Relaxed surfaces of HfTi2WC4 (P63/mmc)

Miller indices refer to the conventional cell with roughly a = 3.1 Å, c = 20.4 Å. A slab's termination, or an adsorbate's site, needn't be the most stable one. Unless it was free, the lattice is the bulk crystal's, which may come from another functional.

A (10-10) slab (32 C, 8 Hf, 16 Ti and 8 W atoms), relaxed in r2SCAN:
64
Lattice="3.1021 0 0 0 20.5288 0 0 0 30.2235" pbc="T T F"
W 0 15.397 7.902
C 1.551 14.075 8.485
C 1.551 16.718 8.485
Ti 0 12.901 9.438
Ti 0 17.892 9.438
C 1.551 11.608 10.141
C 1.551 19.185 10.141
W 1.551 15.397 10.289
Hf 0 0.022 11.036
Hf 0 10.242 11.036
C 0 14.105 11.138
C 0 16.688 11.138
C 1.551 1.407 11.94
C 1.551 8.858 11.94
Ti 1.551 12.855 12.007
Ti 1.551 17.938 12.007
C 0 11.589 12.821
C 0 19.204 12.821
W 0 15.397 12.9
Ti 0 2.567 12.96
Ti 0 7.698 12.96
Hf 1.551 0.003 13.754
C 1.551 3.867 13.761
C 1.551 6.397 13.761
Hf 1.551 10.261 13.754
C 1.551 14.116 13.777
C 1.551 16.677 13.777
W 0 5.132 14.619
Ti 0 12.887 14.639
Ti 0 17.907 14.639
C 0 1.381 14.668
C 0 8.883 14.668
Ti 1.551 2.622 15.585
Ti 1.551 7.642 15.585
C 1.551 11.646 15.556
W 1.551 15.397 15.604
C 1.551 19.148 15.556
C 0 3.851 16.446
C 0 6.413 16.446
Hf 0 10.268 16.469
C 0 14.132 16.462
C 0 16.662 16.462
Hf 0 20.526 16.469
W 1.551 5.132 17.323
Ti 1.551 12.831 17.263
Ti 1.551 17.962 17.263
C 1.551 1.325 17.403
C 1.551 8.939 17.403
Ti 0 2.59 18.217
Ti 0 7.674 18.217
C 0 11.671 18.283
C 0 19.122 18.283
C 1.551 3.841 19.086
C 1.551 6.424 19.086
Hf 1.551 10.287 19.187
Hf 1.551 20.507 19.187
W 0 5.132 19.935
C 0 1.344 20.083
C 0 8.921 20.083
Ti 1.551 2.637 20.785
Ti 1.551 7.628 20.785
C 0 3.811 21.739
C 0 6.453 21.739
W 1.551 5.132 22.321

A (10-11) slab (32 C, 8 Hf, 16 Ti and 8 W atoms), relaxed in r2SCAN with the first 33 atoms held:
64
Lattice="3.1021 0 0 1.5511 20.7039 0 0 0 28.7629" pbc="T T F"
Hf 3.102 19.658 11.718
Ti 3.102 6.639 11.82
C 1.551 2.791 12.22
C 3.102 10.616 12.341
Ti 1.551 16.933 12.264
C 1.551 5.295 12.547
C 3.102 0.206 12.785
W 3.102 14.337 12.828
Hf 1.551 9.132 13.05
W 3.102 3.927 13.272
C 3.102 18.058 13.315
C 1.551 12.969 13.552
Ti 1.551 1.331 13.835
C 3.102 7.648 13.758
C 1.551 15.472 13.879
Ti 3.102 11.625 14.279
Hf 1.551 19.309 14.381
Ti 1.551 6.291 14.484
C 3.102 2.443 14.884
Ti 3.102 16.584 14.928
C 1.551 10.267 15.004
C 3.102 4.946 15.211
C 3.102 20.561 15.448
W 1.551 13.988 15.491
Hf 3.102 8.783 15.713
W 1.551 3.578 15.935
C 1.551 17.709 15.978
C 3.102 12.621 16.216
C 1.551 7.299 16.422
Ti 3.102 0.982 16.499
C 3.102 15.124 16.543
Ti 1.551 11.276 16.943
Hf 3.102 18.961 17.045
W 3.102 14.953 7.854
C 1.551 13.58 8.291
C 1.551 16.198 8.591
Ti 3.102 12.304 9.103
Hf 1.551 20.176 9.083
C 1.551 10.935 9.645
Ti 3.102 17.272 9.619
C 1.551 0.593 10.051
W 1.551 14.68 10.237
Hf 3.102 9.484 10.364
C 1.551 18.521 10.509
C 3.102 13.291 10.927
C 1.551 7.96 11.028
C 3.102 15.859 11.219
Ti 3.102 1.655 11.308
Ti 1.551 11.951 11.662
Ti 3.102 5.974 17.102
C 1.551 2.102 17.518
Ti 1.551 16.272 17.499
C 3.102 9.955 17.735
C 1.551 4.643 17.837
C 1.551 20.273 18.097
Hf 1.551 8.439 18.401
C 3.102 17.152 18.429
W 3.102 3.264 18.523
Ti 1.551 0.66 19.019
C 3.102 6.987 19.122
Ti 1.551 5.622 19.666
C 3.102 1.716 20.134
C 3.102 4.338 20.478
W 1.551 2.947 20.88

A (10-12) slab (32 C, 8 Hf, 16 Ti and 8 W atoms), relaxed in r2SCAN:
64
Lattice="3.1021 0 0 0 21.2203 0 0 0 27.1285" pbc="T T F"
W 0 14.319 7.843
C 1.551 12.896 8.084
C 1.551 0.013 8.538
Ti 0 11.51 8.706
C 1.551 15.453 8.735
C 1.551 10.086 9.059
Ti 0 0.815 9.539
Hf 0 8.537 9.596
Hf 1.551 19.446 9.612
Ti 0 16.352 9.935
C 1.551 6.985 10.133
W 1.551 13.72 10.161
C 0 12.255 10.649
C 1.551 1.869 10.744
Ti 0 5.614 10.847
C 0 20.334 10.848
C 1.551 17.461 10.941
Ti 1.551 10.824 11.182
C 1.551 4.196 11.318
C 0 14.768 11.3
C 0 9.397 11.654
W 0 2.739 11.864
Ti 1.551 0.07 12.134
Hf 1.551 7.886 12.245
Hf 0 18.509 12.214
Ti 1.551 15.765 12.496
W 0 13.056 12.676
C 0 6.335 12.798
C 1.551 11.586 13.189
C 0 1.025 13.277
Ti 1.551 4.907 13.387
C 1.551 19.606 13.485
C 0 16.712 13.643
Ti 0 10.191 13.741
C 0 3.513 13.939
C 1.551 14.073 13.851
C 1.551 8.763 14.331
W 1.551 2.042 14.452
Ti 0 20.554 14.632
Hf 0 7.212 14.883
Hf 1.551 17.81 14.914
Ti 0 15.029 14.995
W 1.551 12.359 15.265
C 1.551 5.701 15.474
C 1.551 0.33 15.829
C 0 10.903 15.811
Ti 0 4.274 15.946
C 0 18.858 16.188
Ti 1.551 9.485 16.282
C 1.551 15.985 16.28
C 0 13.229 16.384
C 1.551 2.843 16.479
W 0 1.378 16.967
C 0 8.113 16.995
Ti 1.551 19.967 17.194
Hf 1.551 6.562 17.533
Hf 0 16.873 17.516
Ti 1.551 14.283 17.589
C 0 5.013 18.069
Ti 1.551 3.588 18.423
C 0 20.866 18.393
C 0 15.085 18.59
C 0 2.202 19.045
W 1.551 0.779 19.285

A (20-23) slab (64 C, 16 Hf, 32 Ti and 16 W atoms), relaxed in r2SCAN with the first 71 atoms held:
128
Lattice="3.1021 0 0 1.5511 41.8412 0 0 0 29.2794" pbc="T T F"
C 1.551 41.47 11.83
C 1.551 4.722 11.917
C 3.102 10.046 12.05
Hf 3.102 19.109 12.003
C 3.102 28.173 11.957
C 1.551 33.497 12.09
C 3.102 38.59 12.177
Ti 1.551 16.355 12.375
W 3.102 3.311 12.553
Ti 1.551 26.772 12.595
C 1.551 35.974 12.576
Hf 1.551 8.52 12.663
C 3.102 22.907 12.749
Ti 3.102 32.109 12.73
W 3.102 13.728 12.772
Ti 1.551 0.685 12.95
C 1.551 20.291 13.148
C 3.102 25.384 13.235
C 3.102 6.994 13.276
Hf 1.551 39.771 13.322
C 1.551 12.317 13.408
C 1.551 30.708 13.368
C 3.102 17.411 13.495
Ti 3.102 37.017 13.693
Ti 1.551 5.593 13.913
C 1.551 14.794 13.894
W 1.551 23.973 13.871
Ti 3.102 10.929 14.048
Hf 3.102 29.182 13.981
C 3.102 1.728 14.067
W 1.551 34.39 14.09
Ti 3.102 21.346 14.268
C 3.102 40.952 14.466
C 3.102 4.205 14.553
Hf 1.551 18.592 14.64
C 1.551 27.656 14.594
C 1.551 9.528 14.686
C 3.102 32.979 14.726
C 1.551 38.073 14.813
Ti 3.102 15.838 15.012
W 1.551 2.794 15.189
Ti 3.102 26.255 15.231
C 3.102 35.456 15.212
Hf 3.102 8.002 15.299
W 1.551 13.211 15.409
C 1.551 22.389 15.385
Ti 1.551 31.591 15.366
Ti 3.102 0.167 15.586
C 3.102 19.773 15.784
C 1.551 6.476 15.912
C 1.551 24.867 15.871
C 3.102 11.8 16.044
C 3.102 30.19 16.004
Hf 3.102 39.254 15.958
C 1.551 16.893 16.131
Ti 1.551 36.499 16.33
Ti 3.102 5.075 16.549
C 3.102 14.277 16.53
W 3.102 23.456 16.507
Hf 1.551 28.664 16.617
C 1.551 1.21 16.703
Ti 1.551 10.412 16.684
W 3.102 33.873 16.727
Ti 1.551 20.829 16.904
C 1.551 40.435 17.102
C 1.551 3.687 17.189
C 3.102 27.138 17.23
C 3.102 9.011 17.322
Hf 3.102 18.074 17.276
C 1.551 32.462 17.362
C 3.102 37.555 17.45
W 3.102 14.662 7.847
C 1.551 13.265 8.197
C 1.551 15.858 8.661
Ti 3.102 11.936 8.927
W 1.551 35.351 9.153
C 1.551 0.332 9.434
C 1.551 10.541 9.381
Hf 1.551 19.796 9.408
C 3.102 33.943 9.48
Ti 3.102 16.862 9.757
Hf 3.102 9.041 10.01
C 3.102 36.542 9.98
W 1.551 14.238 10.208
Ti 1.551 32.609 10.208
Ti 3.102 1.219 10.359
C 3.102 20.851 10.445
C 1.551 7.505 10.609
Hf 3.102 40.468 10.643
C 1.551 18.053 10.725
C 3.102 31.21 10.684
C 3.102 12.807 10.808
Ti 1.551 37.493 11.143
C 3.102 15.351 11.263
Hf 1.551 29.722 11.337
Ti 3.102 6.156 11.372
C 1.551 2.374 11.476
Ti 1.551 11.419 11.457
W 3.102 34.893 11.499
Ti 1.551 21.831 11.768
Ti 1.551 15.361 17.557
W 3.102 2.291 17.78
Ti 1.551 25.773 17.825
C 1.551 34.809 17.803
Hf 1.551 7.466 17.943
Ti 3.102 31.029 17.906
C 3.102 21.88 17.992
Ti 3.102 41.532 18.136
C 1.551 19.316 18.409
C 3.102 16.179 18.542
C 3.102 24.396 18.473
C 3.102 5.974 18.594
Hf 1.551 38.556 18.636
C 1.551 29.682 18.67
Ti 3.102 35.964 18.921
Ti 1.551 4.578 19.071
W 1.551 22.976 19.07
C 3.102 0.642 19.3
Hf 3.102 28.149 19.271
Ti 3.102 20.347 19.399
C 3.102 3.242 19.799
C 1.551 36.851 19.844
C 1.551 26.652 19.903
W 1.551 1.834 20.126
Ti 3.102 25.257 20.36
C 1.551 21.329 20.579
C 1.551 23.923 21.089
W 3.102 22.51 21.402
